Relaxed structures: Pm-3m Pd3Sn(100) on I4/mcm Fe2B(101)

4 cells of Pd3Sn(100) on 4 of Fe2B(101), with [010] along [1-1-1]; the film is strained by +4.4% and +0.8% in the plane and −2.9% along its normal. The learned potential PET-MAD placed the film on the substrate, for up to three pairs of terminations. DFT then relaxed up to 6 Å on each side of the interface, with the rest of the substrate held and the rest of the film rigid, and the same atoms of each slab alone.

The interface (28 B, 56 Fe, 36 Pd and 12 Sn atoms), relaxed in r2SCAN+rVV10:
132
Lattice="4.168 0 0 0.1164 16.1121 0 0 0 35.84" pbc="T T F"
Fe 1.745 3.475 7.08
Fe 2.816 7.503 7.08
Fe 3.887 11.531 7.08
Fe 0.79 15.559 7.08
B 1.723 1.325 7.35
B 2.794 5.353 7.35
B 3.865 9.381 7.35
B 0.768 13.409 7.35
Fe 3.807 1.857 7.62
Fe 0.71 5.885 7.62
Fe 1.781 9.913 7.62
Fe 2.852 13.941 7.62
Fe 3.807 3.998 8.705
Fe 0.71 8.025 8.705
Fe 1.781 12.053 8.705
Fe 2.852 16.081 8.705
B 0.652 0.501 8.974
B 1.723 4.529 8.974
B 2.794 8.557 8.974
B 3.865 12.585 8.974
Fe 1.701 2.379 9.244
Fe 2.772 6.407 9.244
Fe 3.844 10.435 9.244
Fe 0.747 14.463 9.244
Fe 3.771 1.828 10.329
Fe 0.673 5.856 10.329
Fe 1.745 9.884 10.329
Fe 2.816 13.912 10.329
B 0.652 3.706 10.599
B 1.723 7.734 10.599
B 2.794 11.762 10.599
B 3.865 15.79 10.599
Fe 1.665 0.209 10.868
Fe 2.736 4.238 10.868
Fe 3.807 8.266 10.868
Fe 0.71 12.294 10.868
Fe 1.665 2.35 11.954
Fe 2.736 6.378 11.954
Fe 3.807 10.406 11.954
Fe 0.71 14.434 11.954
B 3.749 2.882 12.223
B 0.652 6.91 12.223
B 1.723 10.938 12.223
B 2.794 14.966 12.223
Fe 3.728 0.726 12.499
Fe 0.626 4.752 12.481
Fe 1.708 8.786 12.482
Fe 2.783 12.813 12.497
Fe 1.628 0.189 13.607
Fe 2.677 4.2 13.566
Fe 3.771 8.253 13.564
Fe 0.689 12.274 13.595
B 2.673 2.071 13.848
B 3.731 6.083 13.814
B 0.685 10.137 13.815
B 1.746 14.159 13.853
Fe 0.575 2.577 14.135
Fe 1.639 6.615 14.098
Fe 2.764 10.648 14.141
Fe 3.825 14.681 14.144
Fe 1.648 8.757 15.15
Fe 3.639 0.719 15.238
Fe 0.526 4.716 15.17
Fe 2.738 12.789 15.199
B 2.605 5.263 15.396
B 1.536 1.227 15.532
B 3.716 9.262 15.506
B 0.647 13.303 15.504
Fe 3.696 7.107 15.687
Fe 2.592 3.118 15.768
Fe 0.677 11.116 15.772
Fe 1.725 15.184 15.794
Fe 1.552 6.56 16.777
Fe 0.506 2.61 16.884
Fe 3.83 14.675 16.902
B 2.749 8.446 16.956
Fe 2.769 10.567 16.983
B 3.87 12.523 16.965
B 0.591 0.455 17.073
B 1.522 4.501 17.079
Fe 3.563 5.149 17.26
Fe 0.69 8.898 17.294
Fe 1.775 12.986 17.344
Fe 2.611 1.082 17.399
Pd 2.423 3.351 18.719
Pd 1.852 15.187 18.693
Pd 2.567 7.507 18.908
Pd 4.02 13.213 19.047
Pd 0.281 1.356 19.135
Pd 0.643 5.483 19.235
Pd 2.05 11.368 19.305
Pd 4.18 9.623 19.443
Sn 0.274 3.366 20.943
Sn 4.237 15.41 20.896
Pd 2.319 1.371 20.955
Pd 2.57 5.369 21.03
Sn 0.244 7.422 21.033
Pd 2.107 13.575 21.027
Pd 2.158 9.329 21.168
Sn 4.222 11.56 21.193
Pd 0.158 1.368 22.925
Pd 2.273 3.364 22.943
Pd 0.27 5.363 22.991
Pd 2.285 7.353 23.003
Pd 0.125 9.426 23.014
Pd 2.199 11.468 22.977
Pd 0.14 13.522 23.01
Pd 2.284 15.518 22.968
Pd 2.203 1.374 24.911
Sn 0.134 3.387 24.871
Pd 2.232 5.402 24.911
Sn 0.163 7.415 24.871
Pd 2.261 9.43 24.911
Sn 0.192 11.443 24.871
Pd 2.29 13.458 24.911
Sn 0.221 15.471 24.871
Pd 0.121 1.375 26.832
Pd 2.219 3.389 26.841
Pd 0.15 5.404 26.832
Pd 2.248 7.418 26.841
Pd 0.179 9.432 26.832
Pd 2.277 11.446 26.841
Pd 0.208 13.46 26.832
Pd 2.306 15.474 26.841
Pd 2.207 1.376 28.721
Sn 0.133 3.389 28.702
Pd 2.236 5.404 28.721
Sn 0.162 7.417 28.702
Pd 2.265 9.432 28.721
Sn 0.191 11.445 28.702
Pd 2.294 13.46 28.721
Sn 0.22 15.473 28.702

The strained slab of Pm-3m Pd3Sn(100) alone (36 Pd and 12 Sn atoms), relaxed in r2SCAN+rVV10:
48
Lattice="4.168 0 0 0.1164 16.1121 0 0 0 23.04" pbc="T T F"
Pd 0.105 1.376 6.795
Pd 2.204 3.39 6.779
Pd 0.134 5.404 6.795
Pd 2.233 7.418 6.778
Pd 0.164 9.432 6.795
Pd 2.26 11.445 6.779
Pd 0.193 13.459 6.795
Pd 2.291 15.474 6.779
Sn 0.12 3.39 8.54
Sn 0.149 7.418 8.54
Sn 0.176 11.445 8.54
Sn 0.206 15.473 8.54
Pd 2.189 1.376 8.648
Pd 2.218 5.404 8.648
Pd 2.248 9.431 8.648
Pd 2.277 13.46 8.648
Pd 0.105 1.376 10.544
Pd 2.204 3.39 10.541
Pd 0.134 5.404 10.544
Pd 2.233 7.418 10.542
Pd 0.164 9.432 10.544
Pd 2.263 11.446 10.541
Pd 0.193 13.46 10.544
Pd 2.292 15.474 10.541
Sn 0.121 3.389 12.413
Sn 0.15 7.418 12.413
Sn 0.179 11.446 12.413
Sn 0.208 15.474 12.413
Pd 2.189 1.376 12.453
Pd 2.218 5.404 12.453
Pd 2.247 9.432 12.453
Pd 2.276 13.46 12.453
Pd 0.107 1.378 14.373
Pd 2.206 3.392 14.383
Pd 0.136 5.406 14.373
Pd 2.235 7.42 14.383
Pd 0.165 9.434 14.373
Pd 2.264 11.448 14.383
Pd 0.195 13.462 14.373
Pd 2.293 15.476 14.383
Sn 0.12 3.392 16.244
Sn 0.149 7.42 16.244
Sn 0.178 11.448 16.244
Sn 0.207 15.476 16.244
Pd 2.194 1.378 16.263
Pd 2.223 5.406 16.263
Pd 2.252 9.434 16.263
Pd 2.281 13.462 16.263

The interface (28 B, 56 Fe, 36 Pd and 12 Sn atoms), relaxed in r2SCAN+rVV10:
132
Lattice="4.168 0 0 0.1164 16.1121 0 0 0 35.84" pbc="T T F"
Fe 1.745 3.475 7.051
Fe 2.816 7.503 7.051
Fe 3.887 11.531 7.051
Fe 0.79 15.559 7.051
B 1.723 1.325 7.321
B 2.794 5.353 7.321
B 3.865 9.381 7.321
B 0.768 13.409 7.321
Fe 3.807 1.857 7.59
Fe 0.71 5.885 7.59
Fe 1.781 9.913 7.59
Fe 2.852 13.941 7.59
Fe 3.807 3.998 8.676
Fe 0.71 8.025 8.676
Fe 1.781 12.053 8.676
Fe 2.852 16.081 8.676
B 0.652 0.501 8.945
B 1.723 4.529 8.945
B 2.794 8.557 8.945
B 3.865 12.585 8.945
Fe 1.701 2.379 9.215
Fe 2.772 6.407 9.215
Fe 3.844 10.435 9.215
Fe 0.747 14.463 9.215
Fe 3.771 1.828 10.3
Fe 0.673 5.856 10.3
Fe 1.745 9.884 10.3
Fe 2.816 13.912 10.3
B 0.652 3.706 10.57
B 1.723 7.734 10.57
B 2.794 11.762 10.57
B 3.865 15.79 10.57
Fe 1.665 0.209 10.839
Fe 2.736 4.238 10.839
Fe 3.807 8.266 10.839
Fe 0.71 12.294 10.839
Fe 1.665 2.35 11.925
Fe 2.736 6.378 11.925
Fe 3.807 10.406 11.925
Fe 0.71 14.434 11.925
B 3.749 2.882 12.194
B 0.652 6.91 12.194
B 1.723 10.938 12.194
B 2.794 14.966 12.194
Fe 0.644 4.755 12.446
Fe 3.724 0.72 12.451
Fe 1.72 8.787 12.462
Fe 2.777 12.811 12.467
Fe 2.712 4.232 13.526
Fe 1.61 0.199 13.554
Fe 3.799 8.263 13.555
Fe 0.673 12.288 13.569
B 2.702 2.095 13.752
B 3.792 6.116 13.77
B 0.696 10.141 13.804
B 1.74 14.177 13.79
Fe 0.598 2.584 14.081
Fe 1.707 6.635 14.089
Fe 2.774 10.661 14.122
Fe 3.806 14.681 14.12
Fe 3.584 0.724 15.139
Fe 0.597 4.734 15.08
Fe 1.701 8.776 15.159
Fe 2.676 12.818 15.176
B 2.683 5.261 15.42
B 1.488 1.232 15.459
B 3.782 9.293 15.496
B 0.577 13.328 15.518
Fe 2.656 3.089 15.681
Fe 3.824 7.114 15.707
Fe 0.678 11.157 15.749
Fe 1.655 15.19 15.75
Fe 0.556 2.626 16.821
Fe 1.742 6.578 16.846
B 0.461 0.534 16.906
B 1.718 4.499 16.859
B 2.873 8.515 16.941
Fe 2.774 10.651 16.92
B 3.786 12.588 16.932
Fe 3.732 14.731 16.928
Fe 3.834 4.985 17.221
Fe 2.496 0.991 17.285
Fe 0.796 8.929 17.312
Fe 1.678 12.982 17.339
Pd 0.04 0.952 19.037
Pd 3.183 9.023 19.111
Pd 3.75 13.065 19.069
Sn 1.866 15.06 19.213
Sn 1.524 3.215 19.286
Sn 1.348 11.018 19.291
Sn 1.22 7.022 19.436
Pd 3.365 5.173 19.564
Pd 3.62 2.93 21.091
Pd 3.495 11.102 21.117
Pd 1.573 13.118 21.106
Pd 3.799 15.159 21.088
Pd 1.631 0.996 21.215
Pd 1.334 9.116 21.216
Pd 3.406 7.201 21.324
Pd 1.346 5.072 21.361
Pd 3.627 13.155 23.046
Pd 3.607 1.029 23.106
Pd 3.479 5.031 23.131
Pd 3.503 9.197 23.138
Sn 1.471 11.165 23.144
Sn 1.6 15.131 23.127
Sn 1.465 3.01 23.153
Sn 1.4 7.117 23.21
Pd 1.425 1.059 25.049
Pd 3.52 3.073 25.049
Pd 1.454 5.087 25.049
Pd 3.549 7.101 25.049
Pd 1.483 9.115 25.049
Pd 3.578 11.129 25.049
Pd 1.512 13.143 25.049
Pd 3.607 15.157 25.049
Pd 3.51 1.06 26.937
Pd 3.539 5.088 26.937
Pd 3.568 9.116 26.937
Pd 3.598 13.144 26.937
Sn 1.435 3.071 27.019
Sn 1.464 7.099 27.019
Sn 1.493 11.127 27.019
Sn 1.522 15.155 27.019
Pd 1.426 1.055 28.772
Pd 3.521 3.074 28.789
Pd 1.455 5.083 28.772
Pd 3.55 7.102 28.789
Pd 1.484 9.111 28.772
Pd 3.579 11.13 28.789
Pd 1.513 13.139 28.772
Pd 3.609 15.158 28.789

The strained slab of Pm-3m Pd3Sn(100) alone (36 Pd and 12 Sn atoms), relaxed in r2SCAN+rVV10:
48
Lattice="4.168 0 0 0.1164 16.1121 0 0 0 23.04" pbc="T T F"
Pd 3.525 1.083 6.777
Pd 3.554 5.112 6.777
Pd 3.583 9.139 6.777
Pd 3.612 13.168 6.777
Sn 1.455 3.097 6.859
Sn 1.484 7.125 6.859
Sn 1.513 11.153 6.859
Sn 1.542 15.181 6.859
Pd 1.441 1.083 8.687
Pd 3.539 3.097 8.677
Pd 1.47 5.111 8.687
Pd 3.568 7.125 8.677
Pd 1.499 9.139 8.687
Pd 3.597 11.153 8.677
Pd 1.528 13.167 8.687
Pd 3.626 15.181 8.677
Pd 3.525 1.083 10.554
Pd 3.554 5.112 10.554
Pd 3.583 9.139 10.554
Pd 3.612 13.168 10.554
Sn 1.454 3.097 10.687
Sn 1.483 7.125 10.687
Sn 1.512 11.153 10.687
Sn 1.541 15.181 10.687
Pd 1.442 1.083 12.519
Pd 3.537 3.098 12.519
Pd 1.471 5.111 12.519
Pd 3.566 7.126 12.519
Pd 1.5 9.139 12.519
Pd 3.595 11.154 12.519
Pd 1.529 13.167 12.519
Pd 3.625 15.182 12.519
Pd 3.528 1.084 14.407
Pd 3.557 5.112 14.407
Pd 3.586 9.14 14.407
Pd 3.615 13.168 14.407
Sn 1.453 3.095 14.489
Sn 1.482 7.123 14.489
Sn 1.511 11.151 14.489
Sn 1.54 15.179 14.489
Pd 1.444 1.079 16.243
Pd 1.473 5.108 16.243
Pd 1.502 9.136 16.243
Pd 1.531 13.164 16.243
Pd 3.539 3.098 16.259
Pd 3.568 7.126 16.259
Pd 3.597 11.154 16.259
Pd 3.626 15.182 16.259
